Relaxed surfaces of Ba2NiZn (P63/mmc)

Miller indices refer to the conventional cell with roughly a = 4.4 Å, c = 16.8 Å. A slab's termination, or an adsorbate's site, needn't be the most stable one. Unless it was free, the lattice is the bulk crystal's, which may come from another functional.

A (0001) slab (4 Ba, 2 Ni and 2 Zn atoms), relaxed in r2SCAN+rVV10:
8
Lattice="4.3609 0 0 -2.1804 3.7766 0 0 0 28.5227" pbc="T T F"
Ba 2.18 1.259 7.938
Ni 0 0 9.965
Zn 0 2.518 10.016
Ba 2.18 1.259 12.155
Ba 0 2.518 16.368
Zn 2.18 1.259 18.507
Ni 0 0 18.558
Ba 0 2.518 20.584
